Relaxed structures from a DFT study of Cl on O's site in amorphous In-Ga oxide (In:Ga = 2:1)

They can include metastable forms and reference structures, such as a clean host or a free molecule. Learned potentials proposed many of the starting structures, and made any amorphous part.

A periodic cell (ClGa24In48O107, charge +1), relaxed in r2SCAN:
180
Lattice="13.2072 0 0 0 13.2072 0 0 0 13.2072" pbc="T T T"
In 2.743 8.218 0.044
O 4.267 12.126 0.042
O 12.962 0.826 0.072
Ga 1.608 0.408 0.208
Ga 12.582 7.605 0.184
In 5.456 5.628 0.327
O 4.79 7.647 0.296
O 12.958 3.8 0.421
O 0.657 8.941 0.354
O 9.817 11.371 0.448
In 1.659 5.109 0.519
O 3.804 4.224 0.633
Ga 11.373 4.686 0.827
O 10.019 1.185 1.044
O 6.434 9.902 0.971
In 11.339 12.821 0.989
In 7.87 11.428 1.196
In 7.177 2.791 1.441
Ga 3.535 11.224 1.406
O 12.018 6.336 1.481
O 1.802 12.028 1.46
O 2.233 6.87 1.585
O 5.344 1.758 1.723
O 6.793 4.802 1.687
In 0.227 10.548 1.675
O 8.733 7.362 1.802
O 1.857 1.402 1.873
O 3.486 9.446 1.903
In 3.453 2.899 2.249
In 13.194 2.644 2.294
In 5.478 8.728 2.292
O 1.516 4.097 2.399
O 11.214 3.814 2.486
O 11.982 11.616 2.575
O 7.316 12.864 2.66
Ga 9.309 8.777 2.841
O 8.703 10.439 2.924
O 12.053 1.107 2.982
O 4.005 12.121 3.038
Ga 2.386 0.046 3.146
In 10.113 1.909 3.054
In 7.739 6.019 3.135
O 8.231 2.766 3.183
Ga 11.485 6.65 3.164
O 5.767 6.893 3.16
O 11.06 8.433 3.248
O 0.631 9.239 3.2
In 2.395 8.234 3.343
In 5.586 0.513 3.453
O 3.575 1.363 3.867
O 3.705 4.067 3.981
O 6.029 9.857 4.014
In 1.457 5.163 4.201
O 10.008 5.864 4.174
In 8.239 11.953 4.31
O 12.738 6.124 4.378
O 8.416 7.994 4.419
In 12.129 12.713 4.38
O 1.119 12.757 4.371
O 9.866 0.03 4.456
In 4.838 5.685 4.598
O 2.901 6.666 4.641
O 0.083 3.408 4.686
In 12.45 9.218 4.694
O 3.172 9.61 4.809
O 6.007 2.02 4.993
In 11.403 4.331 4.986
O 7.015 5.09 5.013
In 4.635 11.111 5.006
O 10.132 2.697 5.174
In 7.93 2.992 5.244
Ga 7.208 9.18 5.199
O 6.337 12.566 5.204
O 11.567 10.915 5.351
Ga 9.736 7.182 5.499
In 3.998 2.682 5.587
O 0.757 8.356 5.928
O 8.294 10.45 5.96
O 11.152 8.156 6.101
O 3.752 12.716 6.158
In 1.745 0.058 6.254
Cl 5.951 7.591 6.286
Ga 2.277 9.291 6.35
O 12.189 0.402 6.358
O 2.132 2.143 6.414
Ga 0.774 3.327 6.416
O 1.259 5.141 6.427
In 10.073 0.744 6.451
Ga 6.215 0.774 6.521
O 4.346 4.753 6.524
O 8.022 1.318 6.785
Ga 7.392 5.478 6.902
O 11.527 5.338 6.967
O 8.767 6.714 6.965
In 12.875 6.973 7.033
In 10.534 10.312 7.022
O 5.37 10.418 6.981
O 8.307 3.913 7.099
O 1.909 10.873 7.238
In 2.857 6.17 7.298
O 4.958 2.038 7.414
O 3.347 8.247 7.567
O 12.766 3.009 7.739
O 9.545 12.083 7.715
In 7.452 11.316 7.821
In 3.884 11.622 7.959
O 12.397 10.174 8.144
O 6.067 12.856 8.056
O 1.129 0.006 8.239
In 12.518 1.071 8.405
O 10.385 1.448 8.484
In 4.959 3.942 8.537
O 6.44 5.519 8.476
O 1.249 7.089 8.543
In 5.352 8.844 8.535
Ga 11.825 4.364 8.55
O 10.026 8.973 8.56
Ga 0.442 11.464 8.561
In 8.56 2.618 8.695
In 9.908 6.751 8.681
O 7.303 9.431 8.689
O 11.89 7.207 9.032
O 3.549 5.393 9.089
O 10.151 4.571 9.339
In 5.169 1.061 9.384
In 2.182 8.846 9.421
O 6.516 2.713 9.497
O 3.953 10.073 9.472
Ga 11.76 9.122 9.566
O 3.531 12.822 9.634
O 12.189 12.557 9.679
In 9.976 12.876 9.794
O 1.441 10.716 9.88
O 12.872 4.707 10.018
O 3.707 2.551 10.065
O 8.282 11.67 10.089
In 8.727 9.445 10.197
O 5.423 7.574 10.279
In 2.217 1.005 10.429
In 0.39 6.609 10.434
O 8.856 7.143 10.418
O 0.194 1.657 10.458
In 7 6.087 10.454
O 8.626 1.539 10.613
Ga 3.97 6.381 10.559
O 13.188 8.704 10.747
O 10.704 10.177 10.763
O 8.049 4.346 10.922
O 5.63 13.155 11.044
O 2.558 7.433 11.09
Ga 9.863 4.407 11.225
In 4.062 11.342 11.224
Ga 7.209 2.708 11.329
O 5.997 10.472 11.298
Ga 7.046 12.017 11.389
Ga 12.639 0.139 11.46
O 4.854 5.082 11.515
In 13.141 3.383 11.599
O 10.761 0.173 11.727
O 1.252 12.655 11.722
O 10.924 3.028 11.81
In 0.77 10.432 11.81
Ga 3.764 3.348 11.915
O 1.976 4.06 11.898
O 5.591 2.635 12.281
O 8.428 9.209 12.252
Ga 9.757 1.633 12.422
In 6.308 8.753 12.393
O 2.788 10.099 12.359
O 3.003 1.4 12.484
O 0.268 6.294 12.481
O 7.091 6.701 12.521
Ga 10.702 10.204 12.599
O 10.231 5.447 12.745
O 8.223 2.605 12.936
In 9.134 7.282 12.869
In 5.266 0.692 13.028
O 12.378 11.142 12.968
O 7.254 12.834 13.005
O 10.967 8.42 13.107

A periodic cell (ClGa24In48O107, charge +1), relaxed in HSE06:
180
Lattice="13.2072 0 0 0 13.2072 0 0 0 13.2072" pbc="T T T"
In 2.754 8.226 0.005
O 12.972 0.843 0.128
Ga 12.58 7.632 0.121
O 4.292 12.096 0.068
Ga 1.604 0.37 0.241
In 5.458 5.654 0.335
O 4.801 7.662 0.29
O 12.956 3.827 0.352
O 0.656 8.953 0.381
O 9.777 11.376 0.436
In 1.665 5.108 0.514
O 3.826 4.227 0.654
Ga 11.378 4.713 0.785
In 11.302 12.802 0.948
O 10.056 1.207 1.029
O 6.499 9.853 1.014
In 7.852 11.438 1.218
In 7.155 2.814 1.429
O 12.001 6.366 1.433
Ga 3.511 11.22 1.417
O 2.243 6.879 1.519
O 1.784 12.009 1.469
O 5.339 1.76 1.733
O 6.802 4.826 1.678
In 0.187 10.554 1.688
O 8.739 7.369 1.818
O 1.876 1.385 1.886
O 3.497 9.442 1.901
In 13.174 2.584 2.124
In 3.442 2.897 2.252
In 5.466 8.742 2.318
O 11.223 3.814 2.417
O 1.486 4.06 2.375
O 11.972 11.671 2.559
O 7.274 12.839 2.679
Ga 9.316 8.79 2.851
O 8.709 10.452 2.942
O 12.051 1.17 3.037
In 10.122 1.948 3.03
O 3.98 12.121 3.05
In 7.726 6.04 3.137
Ga 11.483 6.655 3.124
Ga 2.385 0.044 3.159
O 8.212 2.719 3.162
O 5.767 6.908 3.176
O 0.629 9.274 3.213
In 2.362 8.223 3.282
O 11.065 8.438 3.259
In 5.567 0.519 3.461
O 3.569 1.36 3.902
O 3.73 4.062 3.968
O 6.02 9.859 4.03
In 1.423 5.134 4.185
O 10.024 5.869 4.155
O 12.734 6.105 4.317
In 8.216 11.968 4.316
O 8.436 8.011 4.43
In 12.102 12.732 4.372
O 1.096 12.784 4.366
O 9.843 0.03 4.466
O 2.869 6.639 4.526
In 4.81 5.708 4.588
In 12.457 9.21 4.708
O 0.101 3.444 4.76
O 3.184 9.56 4.781
O 6.011 2.027 5.002
In 11.422 4.337 4.966
O 7.033 5.091 5.002
In 4.612 11.091 5.02
O 10.114 2.735 5.143
In 7.932 2.993 5.216
Ga 7.222 9.195 5.192
O 6.283 12.577 5.205
O 11.607 10.918 5.369
Ga 9.758 7.175 5.484
In 4.02 2.72 5.582
O 0.762 8.314 5.905
O 8.268 10.486 5.958
O 11.158 8.158 6.1
In 1.735 0.199 6.188
O 3.636 12.617 6.175
O 12.15 0.459 6.325
Cl 6.024 7.587 6.29
Ga 2.342 9.15 6.316
In 10.064 0.749 6.441
O 2.156 2.221 6.445
Ga 6.213 0.781 6.519
Ga 0.771 3.384 6.478
O 4.362 4.768 6.514
O 1.277 5.184 6.457
O 8.021 1.287 6.777
O 11.6 5.315 6.948
Ga 7.422 5.454 6.896
O 8.825 6.652 6.954
In 12.888 6.984 7.047
In 10.538 10.321 7.021
O 5.332 10.418 6.989
O 8.261 3.852 7.106
O 4.947 2.036 7.413
In 2.87 6.108 7.375
O 1.981 10.551 7.447
O 3.44 8.133 7.535
O 9.547 12.065 7.728
O 12.803 2.992 7.816
In 7.453 11.345 7.826
In 3.837 11.593 7.975
O 6.055 12.863 8.048
O 1.076 13.091 8.099
O 12.364 10.177 8.166
In 12.519 1.031 8.379
O 10.372 1.415 8.481
In 5.008 3.925 8.527
O 6.462 5.496 8.466
In 5.37 8.84 8.512
Ga 0.466 11.392 8.546
Ga 11.852 4.386 8.557
O 1.27 7.155 8.557
O 10.011 8.989 8.562
In 8.521 2.525 8.669
In 9.921 6.778 8.685
O 7.29 9.481 8.694
O 11.901 7.24 8.997
O 3.567 5.315 9.128
O 10.196 4.645 9.343
In 2.241 8.905 9.313
In 5.144 1.037 9.388
O 6.507 2.674 9.502
O 3.996 10.067 9.498
Ga 11.721 9.148 9.592
O 3.483 12.809 9.645
O 12.197 12.59 9.691
In 10.01 12.832 9.81
O 1.367 10.654 9.938
O 12.937 4.768 9.989
O 3.728 2.522 10.117
O 8.267 11.705 10.1
O 5.43 7.544 10.222
In 8.705 9.461 10.19
In 7.014 6.103 10.439
In 0.393 6.69 10.429
O 8.835 7.17 10.383
In 2.262 1.014 10.547
O 0.249 1.661 10.469
Ga 3.973 6.389 10.548
O 8.632 1.563 10.622
O 10.651 10.247 10.75
O 8.041 4.358 10.909
O 13.009 8.69 10.887
O 2.574 7.478 11.046
O 5.592 13.128 11.049
Ga 9.858 4.423 11.197
Ga 7.224 2.716 11.335
O 6.008 10.461 11.346
In 4.076 11.319 11.251
Ga 7.034 12.024 11.404
Ga 12.653 0.177 11.463
In 13.178 3.432 11.537
O 4.842 5.107 11.547
O 10.782 0.2 11.735
O 10.938 3.057 11.771
In 0.738 10.406 11.849
O 1.219 12.653 11.755
Ga 3.811 3.388 11.929
O 2.007 4.029 11.928
O 8.449 9.198 12.238
O 5.608 2.624 12.293
Ga 9.778 1.673 12.412
In 6.342 8.758 12.435
O 2.77 10.119 12.379
O 3.021 1.35 12.549
O 0.302 6.313 12.463
O 7.097 6.715 12.51
Ga 10.656 10.2 12.588
O 10.221 5.464 12.715
O 8.232 2.622 12.946
In 9.132 7.283 12.888
In 5.246 0.685 13.039
O 12.343 11.127 12.987
O 7.217 12.829 13.023
O 10.944 8.433 13.115

A periodic cell (ClGa24In48O107, charge -1), relaxed in r2SCAN:
180
Lattice="13.2072 0 0 0 13.2072 0 0 0 13.2072" pbc="T T T"
In 2.883 8.167 0.022
Ga 12.767 7.583 0.092
O 12.734 0.873 0.194
O 5.004 7.665 0.211
Ga 1.282 0.197 0.292
O 12.896 3.869 0.3
O 4.597 11.865 0.288
In 1.577 4.945 0.446
O 3.437 3.818 0.645
O 0.796 8.851 0.576
Ga 11.339 4.763 0.823
In 4.767 5.552 0.841
O 9.858 10.725 0.887
In 11.098 12.625 0.915
O 6.818 9.643 1.026
O 9.845 1.017 1.293
O 2.733 6.494 1.275
In 7.696 11.495 1.319
O 12.129 6.375 1.351
Ga 3.349 11.069 1.352
O 1.624 11.871 1.43
In 6.941 2.174 1.584
O 6.173 4.182 1.599
O 4.888 1.541 1.726
O 9.344 7.876 1.689
O 1.596 1.214 1.924
O 3.481 9.282 1.937
In 13.166 10.356 1.869
In 12.966 2.493 2.001
O 11.06 3.655 2.191
In 5.515 8.552 2.182
In 3.11 2.752 2.388
O 1.252 3.983 2.44
Ga 9.857 9.542 2.454
O 7.086 0.065 2.565
O 12.018 11.898 2.563
O 5.493 6.54 2.798
O 11.625 8.95 2.841
In 7.383 5.141 2.889
Ga 11.987 7.097 3.02
O 8.619 10.858 3.141
O 3.697 11.955 3.097
In 10.083 2.084 3.183
O 8.084 2.919 3.173
Ga 2.079 13.053 3.183
Ga 9.048 6.908 3.285
In 5.09 0.389 3.449
O 12.088 1.477 3.51
In 2.259 8.278 3.464
O 0.922 9.839 3.606
O 10.661 6.1 3.742
O 0.449 7.022 3.697
O 6.109 9.694 3.836
O 3.162 1.254 4.02
O 3.483 4.088 4.009
In 1.423 5.202 4.166
O 9.106 8.508 4.165
O 9.891 0.288 4.444
In 8.056 12.587 4.416
In 12.038 12.812 4.435
Ga 7.802 9.689 4.513
In 4.748 5.743 4.63
O 2.918 6.679 4.624
O 0.983 12.715 4.613
O 5.593 1.944 4.935
O 12.826 4.156 4.92
O 3.41 9.363 4.907
O 6.717 4.84 4.992
In 12.639 9.239 4.966
In 4.754 10.841 4.966
O 5.993 12.484 4.993
In 7.537 2.838 5.229
O 11.518 10.916 5.238
O 9.805 2.986 5.324
In 10.815 4.846 5.397
In 3.786 2.809 5.667
O 8.182 10.918 5.797
Cl 6.286 7.582 6.023
O 11.581 7.765 6.006
O 7.727 0.899 6.093
O 0.98 8.476 6.226
In 1.919 0.286 6.251
O 1.831 2.376 6.335
O 9.166 6.038 6.326
Ga 5.728 0.636 6.447
Ga 0.46 3.592 6.447
O 3.886 12.933 6.379
In 9.845 1.042 6.472
Ga 2.607 9.162 6.493
O 11.797 0.131 6.588
O 4.319 4.759 6.554
O 1.308 5.276 6.573
Ga 7.494 5.473 6.689
O 5.374 10.384 6.97
In 13.152 6.938 7.144
In 10.885 11.172 7.141
O 7.549 3.591 7.221
O 11.608 5.418 7.282
O 2.275 10.833 7.255
O 4.82 2.081 7.491
In 2.962 6.004 7.617
In 10.152 7.378 7.631
O 3.552 8.067 7.717
In 7.449 11.352 7.718
O 9.344 12.413 7.753
O 12.655 2.994 7.852
In 4.105 11.618 8.07
O 6.024 12.891 8.104
O 1.109 0.028 8.22
O 10.232 9.459 8.165
O 12.645 10.491 8.153
In 5.406 4.011 8.298
O 6.67 5.738 8.335
In 12.404 1.028 8.406
O 10.135 1.712 8.442
In 5.521 8.691 8.426
Ga 0.962 11.393 8.468
O 7.388 9.47 8.557
Ga 11.607 4.282 8.69
O 1.422 6.981 8.787
O 11.948 7.508 8.927
In 8.479 2.901 8.989
O 3.957 5.26 9.263
Ga 11.934 9.319 9.445
In 5.065 1.083 9.513
O 9.973 4.324 9.468
O 9.114 7.322 9.528
O 4.184 9.98 9.521
In 2.371 8.783 9.603
O 6.416 2.704 9.665
O 11.724 12.82 9.734
O 3.516 12.732 9.756
In 9.661 13.136 9.824
In 8.94 9.465 9.915
O 1.685 10.728 9.987
O 8.236 11.648 10.048
O 12.562 4.772 10.165
In 7.496 6.255 10.205
O 3.509 2.33 10.254
O 5.726 7.52 10.271
In 0.127 6.674 10.395
In 2.052 0.828 10.498
O 0.057 1.601 10.468
O 10.854 10.252 10.637
Ga 4.298 6.376 10.698
O 0.175 8.796 10.686
O 8.508 1.512 10.768
O 7.977 4.296 10.981
O 2.947 7.539 11.173
O 5.628 13.072 11.182
Ga 9.812 4.214 11.344
In 4.187 11.204 11.297
O 6.12 10.416 11.449
Ga 12.315 0.196 11.463
Ga 7.038 2.737 11.53
In 13.047 3.328 11.545
Ga 7.117 11.976 11.454
O 0.789 12.572 11.714
Ga 3.672 3.431 11.845
O 1.845 3.914 11.78
O 10.783 2.786 11.939
O 4.643 5.094 11.928
In 0.745 10.441 11.902
O 8.782 9.242 12.012
O 10.527 13.155 12.038
O 5.373 2.492 12.285
O 7.526 6.771 12.269
In 6.589 8.649 12.35
O 0.538 6.377 12.372
Ga 10.609 10.024 12.468
O 2.781 10.211 12.548
O 2.715 0.914 12.555
O 11.235 8.257 12.628
Ga 9.514 1.47 12.653
O 10.273 5.409 12.671
In 9.387 7.324 12.899
O 7.77 12.753 12.948
In 4.745 0.651 13.001
O 8.043 2.534 13.11
O 12.259 10.913 13.093

A periodic cell (ClGa24In48O107, charge -1), relaxed in HSE06:
180
Lattice="13.2072 0 0 0 13.2072 0 0 0 13.2072" pbc="T T T"
In 2.893 8.168 0.018
Ga 12.769 7.574 0.083
O 12.74 0.857 0.21
O 5.018 7.672 0.219
Ga 1.282 0.181 0.301
O 12.915 3.858 0.28
O 4.548 11.865 0.268
In 1.591 4.929 0.425
O 3.453 3.799 0.647
O 0.793 8.835 0.586
Ga 11.356 4.75 0.799
In 4.769 5.549 0.829
O 9.862 10.717 0.889
In 11.103 12.618 0.92
O 6.804 9.649 1.052
O 2.759 6.466 1.2
O 9.861 1.01 1.3
O 12.118 6.369 1.339
In 7.7 11.49 1.333
Ga 3.339 11.07 1.371
O 1.615 11.855 1.426
In 6.934 2.2 1.575
O 6.194 4.209 1.583
O 4.912 1.536 1.719
O 9.33 7.865 1.691
O 1.601 1.207 1.927
O 3.474 9.277 1.947
In 13.158 10.347 1.864
In 12.97 2.484 1.989
O 11.073 3.634 2.159
In 5.504 8.539 2.185
In 3.109 2.75 2.386
O 1.258 3.975 2.425
Ga 9.854 9.529 2.446
O 7.08 0.046 2.582
O 12.013 11.885 2.564
O 5.489 6.537 2.809
O 11.617 8.938 2.845
In 7.37 5.153 2.904
Ga 11.995 7.088 3.007
O 8.619 10.849 3.14
O 3.691 11.969 3.087
In 10.088 2.085 3.175
O 8.078 2.909 3.166
Ga 2.086 13.068 3.195
Ga 9.063 6.899 3.296
In 5.09 0.39 3.445
O 12.084 1.468 3.488
In 2.244 8.308 3.501
O 0.89 9.836 3.607
O 0.462 7.012 3.662
O 10.677 6.1 3.756
O 6.11 9.641 3.857
O 3.179 1.266 4.004
O 3.48 4.085 4.012
In 1.425 5.203 4.141
O 9.106 8.504 4.165
O 9.882 0.288 4.438
In 8.043 12.593 4.414
In 12.033 12.817 4.428
Ga 7.812 9.688 4.503
In 4.74 5.74 4.635
O 2.92 6.676 4.576
O 0.982 12.754 4.62
O 5.588 1.942 4.943
O 12.856 4.177 4.934
O 3.389 9.396 4.924
O 6.711 4.833 4.995
In 12.62 9.247 4.969
In 4.791 10.807 4.977
O 5.959 12.483 4.992
In 7.535 2.827 5.212
O 9.815 2.99 5.297
O 11.538 10.933 5.266
In 10.826 4.839 5.399
In 3.792 2.82 5.668
O 8.135 10.931 5.784
O 11.591 7.779 6.018
O 7.721 0.89 6.066
Cl 6.279 7.553 6.082
O 0.98 8.476 6.205
In 1.908 0.31 6.262
O 1.842 2.392 6.33
O 9.179 6.033 6.34
Ga 5.707 0.639 6.446
O 3.863 12.969 6.418
In 9.832 1.044 6.455
Ga 0.48 3.616 6.464
Ga 2.597 9.17 6.511
O 11.775 0.145 6.585
O 4.31 4.77 6.557
O 1.316 5.299 6.602
Ga 7.513 5.445 6.691
O 5.352 10.392 6.983
In 13.156 6.951 7.144
O 7.585 3.565 7.193
In 10.889 11.186 7.156
O 11.627 5.416 7.27
O 2.271 10.831 7.274
O 4.823 2.098 7.495
In 2.964 6.013 7.639
In 10.154 7.396 7.619
O 3.546 8.073 7.724
In 7.448 11.37 7.714
O 9.338 12.407 7.752
O 12.659 2.993 7.852
In 4.091 11.631 8.072
O 6.018 12.895 8.097
O 1.079 0.023 8.202
O 10.225 9.468 8.157
O 12.628 10.513 8.178
In 5.399 4.003 8.3
In 12.39 1.033 8.396
O 10.11 1.713 8.412
O 6.71 5.661 8.351
In 5.514 8.72 8.44
Ga 0.958 11.395 8.472
O 7.366 9.52 8.585
Ga 11.618 4.292 8.684
O 1.422 7.013 8.795
O 11.947 7.516 8.917
In 8.482 2.917 8.978
O 3.957 5.249 9.26
In 5.065 1.079 9.516
O 9.994 4.306 9.477
O 9.091 7.341 9.491
Ga 11.93 9.322 9.451
O 4.177 9.997 9.524
In 2.386 8.788 9.621
O 6.424 2.693 9.654
O 11.697 12.872 9.746
O 3.503 12.732 9.761
In 9.644 13.16 9.818
In 8.938 9.473 9.91
O 1.664 10.706 9.984
O 12.592 4.781 10.142
O 8.244 11.667 10.068
In 7.502 6.264 10.196
O 5.723 7.498 10.228
O 3.518 2.311 10.271
In 0.124 6.691 10.386
In 2.059 0.826 10.528
O 0.076 1.608 10.483
O 10.843 10.239 10.639
Ga 4.304 6.368 10.692
O 0.15 8.797 10.706
O 8.532 1.539 10.755
O 7.98 4.3 10.976
O 2.964 7.539 11.171
O 5.616 13.057 11.178
Ga 9.806 4.208 11.346
In 4.185 11.197 11.306
Ga 12.316 0.216 11.473
Ga 7.056 2.725 11.517
In 13.08 3.353 11.521
O 6.109 10.402 11.465
Ga 7.105 11.961 11.46
O 0.778 12.568 11.713
Ga 3.696 3.426 11.848
O 1.869 3.908 11.779
O 4.647 5.093 11.927
In 0.741 10.44 11.903
O 10.793 2.803 11.958
O 8.785 9.234 12.006
O 10.535 13.17 12.059
O 7.538 6.795 12.244
O 5.391 2.474 12.274
O 0.517 6.358 12.355
In 6.61 8.662 12.383
Ga 10.609 10.013 12.469
O 2.768 10.185 12.523
O 2.715 0.896 12.567
O 11.227 8.251 12.647
Ga 9.55 1.491 12.674
O 10.266 5.406 12.67
In 9.389 7.318 12.907
In 4.746 0.645 12.998
O 7.731 12.723 12.964
O 8.043 2.508 13.106
O 12.26 10.899 13.094

A periodic cell (Ga24In48O108), relaxed in r2SCAN:
180
Lattice="13.2072 0 0 0 13.2072 0 0 0 13.2072" pbc="T T T"
O 12.893 0.802 0.132
Ga 12.642 7.569 0.096
O 4.41 11.987 0.069
O 4.797 7.687 0.234
Ga 1.499 0.335 0.311
O 0.686 8.928 0.342
O 12.924 3.779 0.432
In 5.452 5.704 0.429
In 1.667 5.087 0.527
O 3.819 4.238 0.689
O 9.847 10.719 0.835
Ga 11.362 4.691 0.858
O 6.494 9.894 0.923
In 11.304 12.781 1.019
O 9.864 1.028 1.144
In 7.809 11.471 1.263
In 7.104 2.89 1.45
O 12.062 6.34 1.448
Ga 3.531 11.267 1.443
O 2.26 6.877 1.522
O 1.775 11.995 1.473
O 6.902 4.924 1.699
O 8.884 7.598 1.695
In 0.185 10.509 1.669
O 5.298 1.78 1.753
O 3.513 9.476 1.846
O 1.763 1.396 1.969
Ga 9.654 9.247 2.213
In 13.135 2.65 2.343
In 3.407 2.912 2.289
In 5.527 8.876 2.331
O 1.484 4.101 2.413
O 11.146 3.786 2.492
O 11.998 11.648 2.608
O 7.216 12.83 2.732
O 11.948 1.143 3.037
O 5.693 6.962 3.006
O 8.579 10.44 3.009
In 9.974 1.866 3.119
In 7.791 6.338 3.066
Ga 11.521 6.828 3.096
O 11.174 8.635 3.099
O 3.967 12.163 3.075
Ga 2.361 0.072 3.207
O 8.071 2.644 3.229
In 2.433 8.234 3.232
O 0.707 9.311 3.232
In 5.583 0.595 3.516
O 3.542 1.397 3.93
O 3.716 4.154 3.978
O 10.072 5.997 4.04
O 6.066 9.874 4.094
In 1.47 5.206 4.193
O 12.761 6.198 4.312
O 8.305 7.962 4.429
In 8.155 11.88 4.395
O 1.088 12.791 4.426
In 12.081 12.772 4.429
O 9.765 0.042 4.501
In 4.871 5.842 4.572
O 2.902 6.722 4.588
O 0.016 3.439 4.671
In 12.505 9.284 4.711
O 3.26 9.55 4.734
In 11.342 4.413 4.855
O 7.015 5.27 4.872
O 5.947 2.093 5.044
In 4.654 11.113 5.008
O 9.953 2.882 5.227
In 7.782 3.215 5.257
O 6.323 12.641 5.287
Ga 9.721 7.314 5.368
Ga 7.076 8.999 5.376
O 11.64 10.974 5.419
In 3.987 2.794 5.6
O 0.786 8.34 5.932
O 11.178 8.195 6.02
O 8.275 10.357 6.007
In 1.83 0.156 6.245
O 3.744 12.641 6.217
O 12.047 0.581 6.32
O 6.246 7.606 6.324
Ga 2.449 9.041 6.257
O 2.121 2.209 6.4
Ga 0.687 3.321 6.394
O 1.313 5.101 6.396
In 9.948 0.833 6.466
O 4.465 4.836 6.468
Ga 6.2 0.852 6.587
Ga 7.221 5.976 6.736
O 8.983 6.518 6.847
O 7.961 1.501 6.861
O 11.659 5.231 6.924
O 5.467 10.329 6.897
In 12.897 6.94 6.97
In 10.452 10.355 6.994
O 7.503 4.075 7.214
O 2.127 10.548 7.285
In 2.89 5.983 7.421
O 4.923 2.087 7.453
O 3.51 8.015 7.475
O 9.466 12.149 7.677
In 7.398 11.289 7.804
O 12.888 2.941 7.863
In 4.028 11.516 7.981
O 12.346 10.191 8.124
O 6.008 12.861 8.092
O 0.99 12.978 8.08
In 5.444 4.101 8.279
In 5.53 8.481 8.255
Ga 0.652 11.175 8.31
In 12.467 0.975 8.386
O 10.299 1.581 8.475
Ga 11.841 4.291 8.537
O 6.452 6.05 8.484
O 1.32 7.055 8.534
O 10.029 8.963 8.533
In 9.93 6.74 8.636
In 8.52 2.791 8.68
O 7.309 9.405 8.688
O 11.927 7.203 8.927
O 3.788 5.233 9.118
O 10.122 4.481 9.258
In 2.425 8.78 9.345
In 5.063 1.108 9.41
O 4.169 9.934 9.389
O 6.497 2.717 9.55
Ga 11.739 9.123 9.539
O 3.475 12.727 9.654
O 1.422 10.523 9.822
O 11.934 12.714 9.766
In 9.839 13.019 9.817
O 12.775 4.728 10.07
O 8.248 11.696 10.063
In 8.723 9.475 10.161
O 3.624 2.4 10.286
In 0.386 6.634 10.391
O 8.971 7.091 10.426
O 5.453 7.611 10.38
O 0.208 1.608 10.515
In 7.07 6.142 10.498
In 2.21 0.891 10.645
Ga 4.064 6.346 10.559
O 8.603 1.504 10.687
O 10.68 10.203 10.736
O 8.068 4.307 10.83
O 13.003 8.643 10.858
O 2.591 7.369 11.022
O 5.616 13.204 11.077
Ga 9.888 4.313 11.204
In 4.123 11.253 11.185
O 6.06 10.506 11.315
Ga 7.205 2.694 11.374
Ga 7.046 12.069 11.391
Ga 12.515 0.143 11.489
In 13.141 3.361 11.606
O 4.867 5.082 11.62
O 1.089 12.566 11.747
O 10.903 2.895 11.782
In 0.726 10.389 11.759
Ga 3.827 3.433 11.911
O 10.639 0.013 11.976
O 1.988 3.967 11.966
O 8.443 9.159 12.174
O 2.766 10.065 12.231
In 6.325 8.741 12.348
O 5.607 2.629 12.362
O 0.348 6.254 12.439
Ga 9.674 1.563 12.513
O 7.13 6.674 12.55
Ga 10.721 10.096 12.546
O 2.962 1.172 12.682
O 10.253 5.372 12.713
In 9.171 7.235 12.806
O 8.24 2.691 12.983
O 11.011 8.326 13.038
O 12.318 11.081 13.003
O 7.38 12.851 13.001
In 5.165 0.679 13.066
In 2.777 8.222 13.181
